Relaxed structures from a DFT study of Ti(CH3C(CH2)CH3)F3 adsorbed on Al-terminated γ-TiAl(110)

They can include metastable forms and reference structures, such as a clean host or a free molecule. Learned potentials proposed many of the starting structures, and made any amorphous part.

A slab (Al48C4F3H8Ti37), relaxed in rev-vdW-DF2 with the first 48 atoms held:
100
Lattice="12.1905 0 0 -4.0635 11.2331 0 0 0 27.5" pbc="T T F"
Al 0 1.404 6
Al 4.064 1.404 6
Al 8.127 1.404 6
Al 0 4.212 6
Al 4.064 4.212 6
Al 8.127 4.212 6
Al 0 7.021 6
Al 4.064 7.021 6
Al 8.127 7.021 6
Al 0 9.829 6
Al 4.064 9.829 6
Al 8.127 9.829 6
Ti 2.032 0 7.404
Ti 6.095 0 7.404
Ti 10.159 0 7.404
Ti 2.032 2.808 7.404
Ti 6.095 2.808 7.404
Ti 10.159 2.808 7.404
Ti -2.032 5.617 7.404
Ti 2.032 5.617 7.404
Ti 6.095 5.617 7.404
Ti -2.032 8.425 7.404
Ti 2.032 8.425 7.404
Ti 6.095 8.425 7.404
Al 0 1.404 8.808
Al 4.064 1.404 8.808
Al 8.127 1.404 8.808
Al 0 4.212 8.808
Al 4.064 4.212 8.808
Al 8.127 4.212 8.808
Al 0 7.021 8.808
Al 4.064 7.021 8.808
Al 8.127 7.021 8.808
Al 0 9.829 8.808
Al 4.064 9.829 8.808
Al 8.127 9.829 8.808
Ti 2.032 0 10.212
Ti 6.095 0 10.212
Ti 10.159 0 10.212
Ti 2.032 2.808 10.212
Ti 6.095 2.808 10.212
Ti 10.159 2.808 10.212
Ti -2.032 5.617 10.212
Ti 2.032 5.617 10.212
Ti 6.095 5.617 10.212
Ti -2.032 8.425 10.212
Ti 2.032 8.425 10.212
Ti 6.095 8.425 10.212
Al 0.004 1.397 11.626
Al 4.064 1.416 11.627
Al 8.121 1.387 11.63
Al -0.001 4.21 11.62
Al 4.063 4.232 11.649
Al 8.125 4.207 11.619
Al -0.01 7.032 11.633
Al 8.138 7.032 11.636
Al -0.001 9.832 11.642
Al 4.064 9.815 11.647
Al 8.133 9.833 11.64
Al 4.066 7.011 11.658
Ti 2.022 2.823 13.038
Ti 6.111 2.82 13.037
Ti 10.149 2.785 13.001
Ti 10.154 5.614 12.973
Ti 2.053 0 13.066
Ti 1.952 5.638 13.094
Ti 6.179 5.63 13.094
Ti 2.026 8.409 13.061
Ti 6.126 8.405 13.088
Ti -2.004 8.473 13.091
Ti 2.011 11.22 13.055
Ti 6.106 11.205 13.061
Al -0.015 1.421 14.332
Al 8.126 1.383 14.349
Al 4.07 1.45 14.332
Al -0.051 4.191 14.342
Al 8.167 4.182 14.344
Al 4.064 4.24 14.35
Al 4.061 7.007 14.384
Al 4.054 9.813 14.388
Al -0.07 6.987 14.511
Al 8.183 6.988 14.521
Al 8.076 9.873 14.486
Al 0.053 9.853 14.553
Ti -1.923 8.663 15.997
F 8.86 7.18 16.219
F 8.579 9.764 16.244
F -0.636 7.115 16.269
H 0.438 10.815 16.673
C 0.031 9.793 16.756
H 0.841 9.074 16.942
H 2.146 0.417 17.094
C -1.113 9.702 17.671
C -1.796 11.018 17.988
H -2.79 10.868 18.434
H -0.551 7.795 18.586
H 2.883 0.352 18.713
C -1.048 8.741 18.842
H -2.051 8.514 19.236
H -0.474 9.2 19.671

A slab (Al48C4F3H8Ti37, net moment 0.4 μB), relaxed in rev-vdW-DF2 with the first 48 atoms held:
100
Lattice="12.1905 0 0 -4.0635 11.2331 0 0 0 27.5" pbc="T T F"
Al 0 1.404 6
Al 4.064 1.404 6
Al 8.127 1.404 6
Al 0 4.212 6
Al 4.064 4.212 6
Al 8.127 4.212 6
Al 0 7.021 6
Al 4.064 7.021 6
Al 8.127 7.021 6
Al 0 9.829 6
Al 4.064 9.829 6
Al 8.127 9.829 6
Ti 2.032 0 7.404
Ti 6.095 0 7.404
Ti 10.159 0 7.404
Ti 2.032 2.808 7.404
Ti 6.095 2.808 7.404
Ti 10.159 2.808 7.404
Ti -2.032 5.617 7.404
Ti 2.032 5.617 7.404
Ti 6.095 5.617 7.404
Ti -2.032 8.425 7.404
Ti 2.032 8.425 7.404
Ti 6.095 8.425 7.404
Al 0 1.404 8.808
Al 4.064 1.404 8.808
Al 8.127 1.404 8.808
Al 0 4.212 8.808
Al 4.064 4.212 8.808
Al 8.127 4.212 8.808
Al 0 7.021 8.808
Al 4.064 7.021 8.808
Al 8.127 7.021 8.808
Al 0 9.829 8.808
Al 4.064 9.829 8.808
Al 8.127 9.829 8.808
Ti 2.032 0 10.212
Ti 6.095 0 10.212
Ti 10.159 0 10.212
Ti 2.032 2.808 10.212
Ti 6.095 2.808 10.212
Ti 10.159 2.808 10.212
Ti -2.032 5.617 10.212
Ti 2.032 5.617 10.212
Ti 6.095 5.617 10.212
Ti -2.032 8.425 10.212
Ti 2.032 8.425 10.212
Ti 6.095 8.425 10.212
Al 0.005 1.409 11.63
Al 4.062 1.394 11.626
Al 8.126 1.414 11.628
Al 0.012 4.215 11.633
Al 4.058 4.212 11.627
Al 8.122 4.215 11.649
Al 0.005 7.034 11.644
Al 4.064 7.022 11.632
Al 8.121 7.003 11.645
Al -0.001 9.815 11.643
Al 4.07 9.834 11.626
Al 8.123 9.822 11.627
Ti 6.098 -0.001 13.034
Ti 10.17 0.012 13.025
Ti 6.065 2.818 13.049
Ti 10.18 2.826 13.044
Ti 2.031 5.632 13.043
Ti 6.095 8.403 13.031
Ti -2.043 11.215 13.032
Ti 2.058 2.809 13.052
Ti -1.978 5.623 13.06
Ti 6.037 5.605 13.111
Ti -2.092 8.398 13.087
Ti 2.094 8.423 13.076
Al 4.05 1.36 14.34
Al 8.138 1.416 14.333
Al -0.001 9.809 14.349
Al 4.085 9.865 14.348
Al 0.01 1.412 14.35
Al 0.035 4.215 14.377
Al 8.147 4.195 14.366
Al 0.02 7.038 14.383
Al 8.106 9.841 14.354
Al 3.991 4.175 14.468
Al 8.153 7.008 14.499
Al 4.02 7.075 14.526
Ti 6.046 5.601 15.814
F 4.561 4.271 16.212
F 7.554 6.884 16.246
F 4.583 6.951 16.29
H 7.081 2.146 16.988
H 9.207 3.619 17.13
H 9.062 5.26 17.829
H 5.637 2.62 17.922
C 6.733 2.657 17.902
C 8.754 4.212 17.94
C 7.259 4.06 17.981
C 6.442 5.112 18.257
H 5.38 4.959 18.458
H 6.854 6.101 18.466
H 7.123 2.074 18.755
H 9.177 3.826 18.885

A slab (Al48C4F3H8Ti37, net moment 0.4 μB), relaxed in rev-vdW-DF2 with the first 48 atoms held:
100
Lattice="12.1905 0 0 -4.0635 11.2331 0 0 0 27.5" pbc="T T F"
Al 0 1.404 6
Al 4.064 1.404 6
Al 8.127 1.404 6
Al 0 4.212 6
Al 4.064 4.212 6
Al 8.127 4.212 6
Al 0 7.021 6
Al 4.064 7.021 6
Al 8.127 7.021 6
Al 0 9.829 6
Al 4.064 9.829 6
Al 8.127 9.829 6
Ti 2.032 0 7.404
Ti 6.095 0 7.404
Ti 10.159 0 7.404
Ti 2.032 2.808 7.404
Ti 6.095 2.808 7.404
Ti 10.159 2.808 7.404
Ti -2.032 5.617 7.404
Ti 2.032 5.617 7.404
Ti 6.095 5.617 7.404
Ti -2.032 8.425 7.404
Ti 2.032 8.425 7.404
Ti 6.095 8.425 7.404
Al 0 1.404 8.808
Al 4.064 1.404 8.808
Al 8.127 1.404 8.808
Al 0 4.212 8.808
Al 4.064 4.212 8.808
Al 8.127 4.212 8.808
Al 0 7.021 8.808
Al 4.064 7.021 8.808
Al 8.127 7.021 8.808
Al 0 9.829 8.808
Al 4.064 9.829 8.808
Al 8.127 9.829 8.808
Ti 2.032 0 10.212
Ti 6.095 0 10.212
Ti 10.159 0 10.212
Ti 2.032 2.808 10.212
Ti 6.095 2.808 10.212
Ti 10.159 2.808 10.212
Ti -2.032 5.617 10.212
Ti 2.032 5.617 10.212
Ti 6.095 5.617 10.212
Ti -2.032 8.425 10.212
Ti 2.032 8.425 10.212
Ti 6.095 8.425 10.212
Al -0.003 1.419 11.645
Al 4.066 1.39 11.644
Al 8.126 1.404 11.632
Al -0.004 4.21 11.648
Al 4.072 4.211 11.634
Al 8.124 4.211 11.629
Al -0.002 7.02 11.63
Al 4.065 7.015 11.632
Al 8.13 7.021 11.624
Al -0.001 9.837 11.643
Al 4.065 9.826 11.625
Al 8.126 9.837 11.627
Ti 10.157 0.022 13.03
Ti 6.091 2.792 13.044
Ti 2.04 5.605 13.047
Ti 10.143 5.607 13.048
Ti -2.032 8.431 13.034
Ti 2.031 8.421 13.04
Ti 6.098 8.426 13.016
Ti 1.979 0.023 13.086
Ti 6.149 0.002 13.075
Ti 2.082 2.802 13.059
Ti 10.108 2.818 13.111
Ti 6.119 5.607 13.052
Al 0.003 7.025 14.344
Al 4.076 7.01 14.348
Al 8.118 7.047 14.334
Al 4.081 9.796 14.346
Al 8.109 9.82 14.348
Al 4.078 1.387 14.385
Al 0.02 4.228 14.369
Al 4.093 4.212 14.377
Al -0.001 9.839 14.355
Al 0.029 1.411 14.498
Al 8.08 1.35 14.523
Al 8.06 4.247 14.465
Ti 10.11 2.813 15.813
F 11.622 1.535 16.245
F 8.628 4.147 16.209
F 8.643 1.468 16.288
H -1.067 6.255 17.01
H 1.061 4.784 17.146
H 0.921 3.143 17.845
C -1.415 5.74 17.922
H 9.68 5.775 17.942
C 0.608 4.189 17.956
C -0.887 4.338 17.995
C 10.488 3.283 18.263
H 10.901 2.293 18.467
H 9.424 3.433 18.46
H -1.026 6.32 18.777
H 1.029 4.577 18.901

A slab (Al48C4F3H8Ti37), relaxed in rev-vdW-DF2 with the first 48 atoms held:
100
Lattice="12.1905 0 0 -4.0635 11.2331 0 0 0 27.5" pbc="T T F"
Al 0 1.404 6
Al 4.064 1.404 6
Al 8.127 1.404 6
Al 0 4.212 6
Al 4.064 4.212 6
Al 8.127 4.212 6
Al 0 7.021 6
Al 4.064 7.021 6
Al 8.127 7.021 6
Al 0 9.829 6
Al 4.064 9.829 6
Al 8.127 9.829 6
Ti 2.032 0 7.404
Ti 6.095 0 7.404
Ti 10.159 0 7.404
Ti 2.032 2.808 7.404
Ti 6.095 2.808 7.404
Ti 10.159 2.808 7.404
Ti -2.032 5.617 7.404
Ti 2.032 5.617 7.404
Ti 6.095 5.617 7.404
Ti -2.032 8.425 7.404
Ti 2.032 8.425 7.404
Ti 6.095 8.425 7.404
Al 0 1.404 8.808
Al 4.064 1.404 8.808
Al 8.127 1.404 8.808
Al 0 4.212 8.808
Al 4.064 4.212 8.808
Al 8.127 4.212 8.808
Al 0 7.021 8.808
Al 4.064 7.021 8.808
Al 8.127 7.021 8.808
Al 0 9.829 8.808
Al 4.064 9.829 8.808
Al 8.127 9.829 8.808
Ti 2.032 0 10.212
Ti 6.095 0 10.212
Ti 10.159 0 10.212
Ti 2.032 2.808 10.212
Ti 6.095 2.808 10.212
Ti 10.159 2.808 10.212
Ti -2.032 5.617 10.212
Ti 2.032 5.617 10.212
Ti 6.095 5.617 10.212
Ti -2.032 8.425 10.212
Ti 2.032 8.425 10.212
Ti 6.095 8.425 10.212
Al -0.002 1.399 11.619
Al 4.062 1.403 11.62
Al 8.127 1.424 11.649
Al 0.011 4.224 11.636
Al 4.053 4.224 11.634
Al 0.006 7.025 11.639
Al 4.063 7.023 11.642
Al 8.128 7.007 11.647
Al 0.004 9.822 11.626
Al 4.063 9.841 11.627
Al 8.121 9.812 11.631
Al 8.13 4.203 11.658
Ti 6.086 0.015 13.038
Ti 10.174 0.011 13.037
Ti 2.026 2.807 12.974
Ti -2.041 11.211 13.002
Ti 6.017 2.831 13.094
Ti 10.241 2.822 13.094
Ti -2.001 5.597 13.088
Ti 6.09 5.602 13.061
Ti 2.059 5.665 13.091
Ti -2.02 8.398 13.06
Ti 2.052 8.425 13.066
Ti 6.074 8.412 13.055
Al 0.039 1.373 14.344
Al 4.013 1.384 14.342
Al -0.015 9.847 14.332
Al 8.126 9.808 14.349
Al 4.07 9.874 14.332
Al 8.128 1.431 14.35
Al 8.125 4.2 14.385
Al 8.119 7.005 14.388
Al 0.055 4.18 14.522
Al 3.993 4.18 14.513
Al -0.052 7.065 14.486
Al 4.117 7.045 14.552
Ti 2.139 5.856 15.998
F 0.733 4.372 16.22
F 0.449 6.956 16.244
F 3.428 4.308 16.27
H 4.502 8.007 16.672
C 4.095 6.985 16.756
H 4.905 6.266 16.942
H 2.147 8.844 17.09
C 2.95 6.897 17.67
C 2.268 8.213 17.985
H 1.274 8.063 18.43
H 3.528 4.999 18.591
H 2.882 8.783 18.709
C 3.013 5.936 18.841
H 2.007 5.693 19.222
H 3.567 6.404 19.678
